Relaxed structures from a DFT study of an O vacancy near the interface of amorphous Al2O3 on amorphous In3GaZn2O8

They can include metastable forms and reference structures, such as a clean host or a free molecule. Learned potentials proposed many of the starting structures, and made any amorphous part.

A periodic cell (Al52Ga10In30O157Zn20), relaxed in HSE06:
269
Lattice="11 0 0 0 11 0 0 0 26.1985" pbc="T T T"
O 7.548 9.473 0.238
O 0.32 10.072 0.184
In 8.312 3.536 0.344
O 5.5 7.172 0.543
Zn 3.58 0.356 0.723
In 2.617 3.767 0.659
Zn 6.91 0.234 0.787
O 9.236 5.21 1.012
Ga 5.752 5.299 1.038
O 6.057 3.239 1.142
In 3.452 7.478 1.083
O 1.299 7.717 1.107
In 9.403 9.104 1.064
O 3.883 5.239 1.439
In 0.116 5.998 1.404
Zn 0.098 2.382 1.577
O 9.224 2.284 1.693
O 3.277 9.686 1.729
O 3.323 2.033 1.918
Zn 1.34 9.742 1.929
O 1.063 3.97 2.254
O 5.878 0.136 2.436
O 9.48 7.507 2.389
O 0.89 0.792 2.575
O 8.879 10.503 2.58
In 5.395 2.143 2.748
O 6.533 5.716 2.743
Zn 8.474 5.74 2.719
O 3.911 7.289 3.137
Zn 4.15 5.179 3.427
Ga 10.348 0.088 3.503
Ga 2.377 1.536 3.479
Zn 8.898 2.708 3.522
O 0.586 6.497 3.595
O 0.274 9.442 3.634
In 4.263 9.444 3.571
O 7.186 1.961 3.953
O 9.452 4.497 4.012
Ga 10.223 7.738 4.098
O 4.758 3.501 4.168
O 6.138 8.941 4.201
In 7.271 10.704 4.152
O 3.519 0.325 4.305
In 0.663 4.429 4.294
Zn 2.327 7.097 4.292
O 10.048 1.473 4.621
In 6.445 6.916 4.587
O 2.687 5.262 4.832
O 1.783 2.575 4.886
O 8.556 7.142 4.988
O 2.947 8.685 5.244
Zn 1.196 9.488 5.393
In 6.316 2.883 5.612
O 8.818 10.17 5.608
O 6.869 4.997 5.676
O 10.845 8.095 5.888
Zn 4.342 0.502 6.048
O 6.36 0.5 6.004
In 8.972 4.973 6.046
In 3.108 3.88 6.231
O 0.123 4.855 6.271
O 5.183 6.94 6.272
In 9.148 1.048 6.488
Zn 1.159 1.589 6.526
O 4.518 2.392 6.609
O 8.112 2.947 6.761
In 8.887 8.397 6.827
O 1.161 10.652 6.886
Zn 0.378 6.57 7.057
In 3.892 8.243 7.124
Zn 5.865 5.461 7.308
O 10.594 2.036 7.495
O 9.35 6.404 7.637
O 4.331 10.276 7.608
O 2.122 2.816 7.767
O 1.779 7.75 7.879
O 7.192 8.737 7.976
In 6.452 10.749 8.007
O 4.168 4.704 8.074
Ga 0.928 9.458 8.234
O 8.366 0.561 8.419
In 4.006 2.512 8.699
O 10.182 9.13 8.809
O 5.958 1.705 8.944
In 7.781 2.772 8.861
O 6.819 4.813 8.922
In 0.354 2.987 9.12
Zn 8.634 5.585 9.248
O 4.38 7.999 9.217
O 9.429 3.833 9.746
Zn 2.237 7.495 9.832
O 1.831 9.626 9.845
In 3.965 10.075 9.849
In 6.549 8.12 9.859
O 3.283 1.034 9.977
In 4.779 5.213 10.034
In 9.258 0.087 10.212
O 6.075 10.145 10.19
O 10.883 1.288 10.354
O 1.746 3.768 10.425
O 8.482 7.181 10.421
Ga 10.124 8.054 10.359
Zn 1.539 0.424 10.676
O 4.571 3.262 10.711
O 0.493 6.91 10.672
Zn 5.94 1.662 10.935
O 7.965 1.687 10.919
O 3.172 6.306 11.057
O 5.982 6.491 11.137
O 9.812 9.511 11.543
Ga 2.942 2.82 11.572
In 9.204 2.972 11.926
In 1.363 5.327 11.889
O 3.717 9.511 12.008
Zn 7.83 6.42 12.177
O 2.093 1.345 12.318
In 4.462 7.459 12.29
O 10.8 4.007 12.537
O 5.348 1.191 12.688
O 7.964 4.567 12.706
O 6.213 8.514 12.742
Zn 5.518 10.303 12.754
O 2.863 4.132 12.857
Ga 9.909 8.963 13.326
O 10.032 1.41 13.354
O 8.679 7.582 13.538
Ga 0.859 1.442 13.64
In 2.462 9.43 13.659
O 0.61 8.376 13.754
O 3.401 7.518 14.009
O 0.878 5.665 14.061
Ga 5.897 1.96 14.231
O 5.617 3.813 14.253
Al 7.391 4.177 14.311
Al 10.975 4.202 14.267
Zn 3.796 4.417 14.413
O 7.698 2.407 14.489
In 7.117 8.532 14.611
O 1.356 10.934 14.571
O 6.338 10.474 14.681
O 0.956 2.854 14.808
O 9.411 9.929 14.851
Al 0.739 7.095 14.979
In 9.163 1.083 15.249
O 9.543 4.415 15.321
O 7.279 5.629 15.408
O 3.09 9.379 15.722
O 4.047 5.771 15.904
O 10.199 7.25 15.887
Al 3.642 7.633 15.854
O 5.243 1.554 15.962
Al 8.948 5.987 16.032
O 5.629 7.664 15.953
O 1.93 6.908 16.226
Al 6.138 0.047 16.313
O 3.026 3.538 16.3
Al 9.768 8.958 16.327
Al 1.844 10.511 16.275
Al 5.748 5.851 16.43
Al 1.269 2.643 16.586
O 8.079 8.436 16.636
Al 2.398 5.223 16.698
O 7.822 0.399 16.781
O 10.416 2.044 16.777
O 2.099 1.124 16.874
O 0.3 9.709 16.943
Al 4.535 2.855 16.982
O 0.681 4.367 17.016
Al 9.755 3.653 17.244
O 5.707 4.183 17.253
O 5.503 9.826 17.405
Al 6.532 8.26 17.512
O 8.864 5.229 17.638
O 8.027 2.915 17.766
O 3.861 7.742 17.895
O 6.591 6.412 17.991
Al 7.238 4.463 18.134
O 2.599 10.247 18.218
Al 7.879 1.263 18.314
Al 4.09 9.398 18.359
O 4.185 2.034 18.476
O 2.544 5.337 18.451
Al 2.528 1.128 18.726
O 1.432 2.619 18.7
Al 0.849 9.634 18.686
Al 1.046 4.442 18.968
Al 2.71 6.978 18.997
O 6.441 0.639 19.148
O 10.201 3.541 19.092
O 1.328 8.021 19.199
O 9.294 0.885 19.293
Al 10.843 1.85 19.319
O 6.809 8.551 19.262
O 10.149 9.123 19.281
O 10.967 5.826 19.362
O 0.799 0.267 19.487
Al 7.18 6.821 19.73
Al 9.388 5.076 19.843
O 7.48 4.763 19.881
Al 10.634 7.478 19.915
Al 5.043 1.562 19.984
O 8.889 6.827 20.125
O 4.51 9.396 20.144
Al 9.46 10.401 20.247
Al 6.347 10.025 20.284
O 3.325 0.909 20.429
O 3.382 6.781 20.619
O 1.63 4.454 20.838
O 5.879 2.882 20.947
O 5.874 6.401 20.874
O 0.253 1.961 21.11
O 7.951 10.245 21.053
Al 4.789 7.778 21.334
O 5.578 0.415 21.392
Al 6.034 4.66 21.352
Al 0.935 0.338 21.471
O 1.999 9.899 21.494
Al 3.737 10.486 21.513
O 9.896 4.488 21.578
O 0.143 7.5 21.626
Al 0.455 3.514 21.727
Al 2.847 5.465 21.688
O 10.402 10.482 21.712
O 6.138 8.813 21.948
O 4.244 4.506 22.227
Al 6.466 1.771 22.284
Al 1.699 8.278 22.351
Al 0.152 5.964 22.629
O 3.587 8.435 22.552
Al 7.5 9.609 22.628
O 8.139 2.332 22.712
O 7.135 4.891 22.812
O 1.892 6.427 22.852
Al 8.768 4.163 23.01
O 1.065 0.655 23.328
O 0.667 4.158 23.316
O 3.945 10.968 23.28
O 8.912 8.903 23.418
Al 10.362 9.971 23.365
Al 3.958 3.256 23.529
O 7.037 0.101 23.59
O 9.681 5.97 23.606
O 5.579 2.419 23.696
Al 2.696 1.111 23.839
O 0.726 8.912 23.831
O 4.969 6.561 23.903
Al 8.434 1.378 24.204
Al 6.452 5.797 24.206
Al 4.09 8.003 24.181
Al 5.36 10.884 24.332
Al 9.141 7.41 24.395
O 9.832 0.306 24.479
O 9.377 3.477 24.589
O 7.469 7.142 24.825
O 5.338 9.171 24.81
Al 0.126 3.787 24.94
Al 0.558 0.582 25.246
O 4.047 3.472 25.348
O 2.772 8.072 25.326
O 2.343 0.544 25.48
O 6.565 4.652 25.549
O 7.479 1.811 25.634
Al 5.701 2.66 25.573
Al 0.977 8.447 25.598
O 10.217 7.793 25.72
O 5.196 0.814 25.84
O 0.448 2.275 25.818
Al 6.485 8.252 25.804
O 1.021 4.908 25.961

A periodic cell (Al104Ga20In60O315Zn40, charge +2), relaxed in HSE06:
539
Lattice="11 11 0 -11 11 0 0 0 26.1985" pbc="T T T"
In -2.474 3.508 0.221
O -3.402 9.347 0.208
O 0.392 10.009 0.158
O 7.561 9.457 0.276
O 0.245 21.002 0.313
O 5.378 7.181 0.393
In -2.617 14.345 0.505
O -5.477 7.102 0.631
In 2.478 3.476 0.745
Zn 3.683 11.334 0.737
In 2.648 14.723 0.676
Zn 7.019 11.293 0.796
O -4.848 14.218 0.822
Zn -7.313 11.136 0.861
O -1.813 16.118 0.934
Ga -5.434 16.318 0.868
O -1.716 5.22 0.967
O 1.254 7.522 0.963
In 3.368 7.472 1.034
In -1.561 8.894 1.045
Zn -3.581 11.067 1.085
Ga 5.777 16.216 1.09
In 3.436 18.381 1.143
In -1.599 20.061 1.125
O 5.959 14.224 1.152
O 1.272 18.663 1.17
O 3.777 5.057 1.335
In 0.238 5.724 1.279
In 0.094 16.942 1.434
O 3.88 16.189 1.462
Zn 0.154 13.321 1.602
O -1.922 2.27 1.747
O 3.249 9.64 1.701
O -1.727 13.11 1.809
Zn -0.039 2.172 1.851
O -7.743 9.539 1.851
Zn 1.331 9.816 1.911
O -7.651 12.89 1.944
O 3.298 12.998 1.927
Zn -9.696 9.708 2.025
O 0.99 3.864 2.303
O -5.052 11.165 2.328
O 1.028 14.933 2.273
O 5.872 11.136 2.377
O -1.546 18.39 2.369
O -1.651 7.468 2.473
O -2.14 10.448 2.458
O -4.542 16.644 2.539
O 8.851 10.462 2.628
O 0.889 11.74 2.593
In -5.53 13.147 2.623
Zn -2.606 16.685 2.646
Zn -2.493 5.665 2.695
O -4.433 5.628 2.778
O -10.121 11.655 2.779
In 5.375 13.127 2.766
O 3.869 7.193 3.052
O -7.102 7.174 3.211
Zn 4.11 5.111 3.353
O 0.572 6.429 3.544
Ga -0.705 11.029 3.475
Ga 2.381 12.49 3.501
Zn 4.13 16.139 3.47
Zn -2.185 2.699 3.577
O 0.237 9.393 3.574
In 4.218 9.37 3.556
Ga -8.598 12.435 3.564
Zn -2.071 13.675 3.626
O 0.552 17.418 3.612
In -6.802 9.302 3.7
O 0.204 20.309 3.681
Ga 10.231 10.925 3.761
O -3.809 12.923 3.919
O -1.56 4.467 4.048
O 7.123 12.922 3.997
O -6.178 14.458 4.015
O -1.6 15.494 3.977
Ga -0.789 7.65 4.096
O 6.116 8.877 4.105
In 7.217 10.67 4.128
Ga -0.818 18.635 4.108
O -4.866 8.906 4.172
In -3.798 10.686 4.211
O 4.715 14.465 4.205
In 0.641 4.382 4.32
Zn 2.298 7.025 4.26
O -7.425 11.246 4.346
O 3.543 11.276 4.286
In 0.645 15.368 4.325
Zn 2.274 18.016 4.333
O -0.979 1.501 4.643
In -4.53 6.867 4.584
In 6.413 6.868 4.551
O -0.949 12.397 4.625
O 2.698 5.198 4.798
O 1.802 2.532 4.926
O 1.771 13.519 4.894
O 2.639 16.198 4.867
O -2.494 18.126 4.976
O -2.45 7.09 5.057
O 2.925 8.624 5.188
O -8.111 8.602 5.287
Zn 1.175 9.444 5.347
Zn 1.141 20.397 5.438
O 8.931 10.184 5.496
O -2.205 10.148 5.573
In -4.726 13.861 5.566
In 6.295 13.876 5.645
O -4.177 15.975 5.612
O -4.145 4.965 5.696
O -0.153 8.053 5.857
O -0.19 19.003 5.907
Zn 4.354 11.445 6.043
O 6.381 11.402 6.009
O -4.652 11.517 6.027
In -2.073 15.954 6.04
In -2.033 4.961 6.076
Zn -6.677 11.517 6.099
O 5.148 6.913 6.226
In 3.121 14.822 6.239
In 3.001 3.921 6.324
O 0.159 4.829 6.295
O -5.814 6.932 6.259
O 0.061 15.808 6.274
In -1.863 12.014 6.502
In 9.127 12.056 6.511
Zn 1.156 12.544 6.544
Zn 1.14 1.561 6.56
O 4.52 13.322 6.623
O -6.525 13.438 6.575
O -2.918 13.931 6.72
O -2.91 2.937 6.789
In -2.105 8.372 6.838
O 1.151 10.609 6.84
In -2.106 19.386 6.827
O -9.873 10.618 6.88
Zn 0.374 6.555 7.078
In 3.871 8.209 7.111
Zn 0.349 17.51 7.102
In -7.117 8.199 7.152
Zn -5.142 5.462 7.319
Zn -5.167 16.447 7.279
O -0.422 2.041 7.519
O -0.419 13.025 7.48
O -6.67 10.246 7.606
O 4.312 10.23 7.595
O -1.691 17.37 7.626
O -1.629 6.371 7.66
O 2.102 2.779 7.821
O 2.116 13.782 7.769
O 1.788 7.731 7.862
O 7.19 8.719 7.936
O 1.764 18.718 7.888
O -3.811 8.726 7.961
In -4.553 10.734 8.034
In 6.44 10.729 8.031
O 4.122 4.723 8.071
O 4.171 15.675 8.068
Ga 0.925 9.441 8.21
Ga 0.919 20.436 8.247
O 8.363 11.532 8.423
O -2.642 11.555 8.432
O -0.82 9.082 8.75
In -6.992 13.508 8.705
In 4 13.493 8.711
In -3.239 13.773 8.837
O -0.832 20.087 8.77
O -4.189 4.827 8.94
O -5.052 12.705 8.944
O 5.961 12.696 8.948
In 7.769 13.778 8.888
O -4.214 15.811 8.884
In 0.34 13.975 9.116
In 0.336 2.983 9.16
O -6.612 7.974 9.218
O 4.396 7.953 9.193
Zn -2.395 16.568 9.245
Zn -2.364 5.581 9.28
O -1.595 14.819 9.73
O -1.585 3.829 9.775
Zn 2.201 7.497 9.834
In -4.452 8.103 9.847
In 6.547 8.094 9.832
O -9.174 9.615 9.847
O 1.822 9.605 9.822
In 3.959 10.037 9.842
In -7.033 10.055 9.849
Zn 2.214 18.498 9.845
In 4.734 5.251 10.025
O -7.695 12.008 9.96
O 3.295 11.997 9.962
In 4.772 16.219 10.041
O -4.918 10.126 10.184
O 6.072 10.117 10.161
In 9.248 11.106 10.234
Ga -0.893 8.068 10.338
In -1.776 11.127 10.26
O -0.109 12.266 10.322
Ga -0.899 19.041 10.337
O -0.103 1.268 10.36
O 1.728 3.809 10.442
O -2.532 7.192 10.421
O 1.742 14.761 10.41
O -2.538 18.167 10.407
O 0.462 6.915 10.662
Zn -9.432 11.438 10.676
Zn 1.547 11.414 10.659
O -6.453 14.289 10.702
O 4.561 14.262 10.701
O 0.47 17.902 10.652
O -3.063 12.716 10.929
Zn 5.926 12.672 10.938
O 7.957 12.701 10.933
Zn -5.087 12.713 10.955
O 3.147 6.336 11.066
O 5.965 6.49 11.139
O 3.167 17.319 11.056
O -5.032 6.505 11.158
O -1.198 9.523 11.524
O -1.21 20.502 11.512
Ga 2.936 13.827 11.575
Ga -8.071 13.888 11.598
In 1.337 5.366 11.91
In -1.825 14.009 11.938
In 1.367 16.337 11.865
In -1.824 3 11.967
O -7.287 9.525 11.997
O 3.707 9.523 12.001
Zn -3.183 6.463 12.192
Zn -3.193 17.431 12.176
In -6.548 7.472 12.308
In 4.457 7.474 12.298
O 2.1 12.339 12.3
O -8.902 12.397 12.311
O -0.218 15.054 12.505
O -0.203 4.014 12.561
O -3.039 4.612 12.715
O 6.208 8.54 12.724
Zn -5.492 10.332 12.743
Zn 5.498 10.327 12.749
O -5.67 12.214 12.704
O 5.324 12.217 12.682
O -3.075 15.581 12.709
O -4.81 8.547 12.775
O 2.869 15.149 12.839
O 2.865 4.192 12.882
Ga -1.085 8.986 13.32
O -0.954 12.431 13.31
Ga -1.095 19.966 13.295
O -0.962 1.45 13.364
O -2.331 7.624 13.542
O -2.328 18.587 13.527
Ga 0.865 1.504 13.635
In -8.543 9.475 13.648
Ga 0.868 12.452 13.621
O 0.617 8.412 13.748
In 2.469 9.466 13.675
O 0.615 19.412 13.727
O 3.413 7.557 14.02
O 0.918 16.694 14.039
O 3.368 18.559 14.012
O 0.848 5.717 14.052
Ga 5.892 12.995 14.214
O 5.602 14.847 14.234
Al 0.005 15.235 14.229
Al -3.64 4.22 14.307
Al -0.026 4.244 14.289
Ga -5.097 12.939 14.267
O -5.394 14.796 14.295
Al -3.628 15.177 14.318
Zn 3.8 4.428 14.45
Zn 3.774 15.426 14.419
O -3.294 13.412 14.469
O 7.697 13.452 14.464
In -3.874 8.602 14.619
In 7.12 8.58 14.582
O 6.346 10.526 14.648
O -9.631 10.99 14.552
O 1.354 10.966 14.591
O -4.649 10.559 14.702
O 0.967 2.9 14.826
O -1.582 9.959 14.841
O 9.398 9.966 14.791
O 1.002 13.89 14.752
Al 0.738 7.14 14.986
Al 0.768 18.128 14.951
In -1.801 12.122 15.219
In 9.162 12.125 15.244
O -1.416 15.452 15.273
O -1.45 4.455 15.357
O -3.731 5.668 15.409
O -3.713 16.607 15.444
O -7.909 9.427 15.721
O 3.098 9.418 15.735
Al -7.368 7.675 15.849
O -0.788 18.292 15.833
O 4.061 5.805 15.927
O -0.806 7.296 15.888
O -5.379 7.724 15.948
Al 3.65 7.672 15.862
O 5.642 7.686 15.943
O 4.038 16.815 15.893
Al -2.064 6.042 16.035
O -5.717 12.599 16.046
O 5.25 12.602 15.95
Al -2.014 17.009 15.976
O 1.943 6.959 16.217
Al -9.146 10.578 16.247
O 1.921 17.94 16.242
Al -1.23 9.005 16.334
Al 1.847 10.543 16.304
Al 6.145 11.098 16.282
O 3.042 14.566 16.284
Al -1.236 19.991 16.254
O 3.053 3.584 16.36
Al -5.267 5.901 16.424
Al -4.802 11.101 16.353
Al 5.756 5.885 16.455
Al 1.291 13.662 16.53
Al 1.287 2.711 16.606
O -2.927 8.483 16.646
O 8.083 8.491 16.586
Al 2.417 5.292 16.729
O -0.543 13.084 16.695
Al 2.394 16.243 16.7
O -0.575 2.092 16.814
O -3.098 11.411 16.786
O 7.827 11.451 16.761
O -8.862 12.186 16.856
O 2.116 12.164 16.889
O 0.289 20.747 16.869
O 0.707 4.445 17.005
O 0.304 9.728 16.977
Al -6.451 13.893 17.047
Al 4.538 13.882 16.993
O 0.716 15.373 17.008
Al -1.264 3.716 17.221
Al -1.141 14.707 17.214
O 5.691 15.232 17.25
O 5.502 9.872 17.342
O -5.272 15.217 17.33
O -5.486 9.903 17.439
Al -4.488 8.307 17.506
Al 6.537 8.336 17.46
O -2.162 5.29 17.646
O -2.883 13.98 17.647
O -2.028 16.294 17.599
O 8.014 13.967 17.75
O -7.147 7.808 17.867
O 3.897 7.784 17.932
O -4.437 6.473 17.992
Al -3.649 15.531 18.046
O -4.339 17.454 17.985
Al -3.782 4.508 18.124
O -8.428 10.313 18.214
O 2.591 10.28 18.216
Al -6.94 9.465 18.327
Al 4.112 9.464 18.344
Al 7.859 12.311 18.302
Al -2.97 12.354 18.258
O 2.562 5.416 18.477
O 4.196 13.054 18.486
O 2.573 16.361 18.452
O -6.809 13.05 18.594
Al 0.792 20.651 18.591
O 1.415 2.678 18.652
Al 0.88 9.657 18.729
Al -8.513 12.191 18.714
Al 2.549 12.156 18.749
O 1.483 13.645 18.769
Al 1.048 4.524 18.95
Al 2.68 18.028 18.93
O -0.811 3.616 19.054
Al 2.811 7.02 19.11
O 6.44 11.682 19.135
O -4.422 11.786 19.118
O -0.733 14.588 19.082
Al 1.122 15.433 19.065
Al -0.214 1.922 19.223
O 6.853 8.659 19.194
O 1.316 19.082 19.162
O -0.05 5.892 19.333
O 1.395 8.056 19.312
O -4.233 8.614 19.264
O -0.83 9.165 19.319
O -10.311 11.289 19.33
O -1.639 11.989 19.34
O 9.254 11.959 19.302
O -0.849 20.178 19.3
O 0.801 11.303 19.53
Al -0.08 12.945 19.465
O 0.103 16.856 19.478
Al -3.836 6.886 19.722
Al -3.753 17.996 19.653
Al -1.624 5.138 19.811
O -3.348 15.654 19.8
Al -1.508 16.105 19.846
O -3.559 4.834 19.871
Al -0.367 7.514 19.94
Al -5.676 12.765 19.914
Al -0.338 18.535 19.932
Al 5.049 12.577 20.004
O -2.065 17.866 20.013
O -2.13 6.884 20.115
O -6.558 9.538 20.126
O 4.555 9.575 20.064
Al -4.701 10.09 20.247
Al -1.553 10.464 20.239
Al 6.36 10.081 20.272
Al 9.527 10.497 20.271
O 3.337 11.934 20.473
O 3.38 17.895 20.544
O -8.17 11.995 20.563
O 3.518 6.705 20.727
O 1.63 4.495 20.789
O 6.069 6.361 20.844
O -5.113 6.516 20.914
O 5.877 13.946 20.929
O 1.825 15.394 20.903
O 0.252 1.977 21.031
O -3.099 10.342 21.014
O 8.015 10.261 21.051
Al -9.883 11.392 21.121
O -5.016 13.973 21.056
O 0.422 13.02 21.226
Al -4.481 15.671 21.171
Al -6.258 7.9 21.271
O -5.595 11.571 21.274
Al 6.092 15.736 21.3
O 5.667 11.475 21.416
O -1.129 4.49 21.513
O 1.944 9.903 21.454
Al 3.72 10.41 21.479
Al -7.321 10.729 21.506
Al 0.914 11.321 21.466
Al 0.436 3.539 21.639
Al 4.919 7.554 21.639
O -1.167 15.724 21.57
Al 2.921 16.584 21.625
O 0.089 7.497 21.661
O -8.965 9.929 21.656
O -0.655 10.546 21.734
O 10.559 10.597 21.722
O 0.104 18.567 21.673
Al 2.806 5.425 21.776
O 6.182 8.83 21.885
O -4.952 8.965 21.909
Al 1.363 14.175 22.08
Al 6.512 12.845 22.236
O 4.348 15.665 22.172
Al 1.665 8.297 22.31
Al -4.514 12.737 22.41
Al 1.688 19.263 22.421
O 3.579 8.615 22.474
Al 0.079 16.831 22.469
O 4.016 4.463 22.554
O -7.412 8.279 22.646
Al 7.526 9.635 22.605
Al -3.532 9.669 22.579
Al 0.157 5.961 22.681
O -2.815 13.324 22.726
O 8.171 13.347 22.66
O -3.837 4.872 22.804
O -3.775 15.919 22.826
O 1.832 17.363 22.791
O 1.891 6.514 22.869
Al -2.167 4.154 22.979
O 2.763 13.58 23.037
Al -2.088 15.242 23.011
O 0.685 4.234 23.21
O 4.008 11.029 23.274
O -7.118 11.246 23.311
O 0.534 15.074 23.319
Al -0.642 20.898 23.304
O 5.053 6.893 23.384
O -2.149 8.916 23.376
Al -0.67 9.958 23.36
O 1.085 11.572 23.376
O -2.087 19.844 23.398
O -4.181 11.103 23.463
Al 4.17 14.52 23.524
O -1.378 5.916 23.585
O 7.135 11.097 23.607
O 5.598 13.446 23.672
O -1.272 16.897 23.709
O 0.707 8.916 23.797
O 1.224 1.714 23.89
Al 2.705 12.001 23.856
O -5.291 13.511 23.85
O 0.766 19.995 23.902
Al -6.49 14.831 24.042
Al -4.628 16.958 23.995
Al 4.08 8.208 24.106
Al -4.511 5.699 24.239
O -6.109 6.272 24.173
Al -6.963 7.75 24.249
Al 8.592 12.441 24.161
Al -2.259 12.614 24.247
Al -1.917 7.391 24.32
Al -5.733 10.653 24.271
Al 5.464 10.963 24.298
O 9.977 11.274 24.413
Al -8.149 12.276 24.364
Al -1.855 18.36 24.417
O -1.439 3.225 24.474
O -1.129 11.288 24.492
O -1.667 14.391 24.648
Al 0.434 3.282 24.719
O -3.567 7.094 24.797
O -5.723 8.984 24.788
O 5.384 9.235 24.786
O -3.565 18.087 24.856
Al 0.115 14.782 24.977
O -7.478 13.809 25.108
O -5.442 15.862 25.119
O 2.789 8.127 25.263
Al 0.591 11.536 25.259
O 4.046 14.432 25.306
Al -10.436 11.522 25.431
O 2.726 18.93 25.382
Al 0.96 8.395 25.53
O 2.39 11.647 25.526
O -4.318 4.532 25.554
O -0.804 7.777 25.611
O -8.662 11.21 25.64
O 7.56 12.81 25.6
Al -5.057 13.112 25.574
Al 5.766 13.67 25.589
O -3.338 12.585 25.682
O -0.795 18.753 25.739
Al 0.957 19.41 25.664
O 1.102 4.585 25.833
Al -4.534 8.166 25.835
Al 6.481 8.289 25.814
O -5.858 11.58 25.774
O 5.252 11.842 25.823
O 0.372 13.23 25.827
O 1.038 15.855 26
O 0.418 2.107 26.187
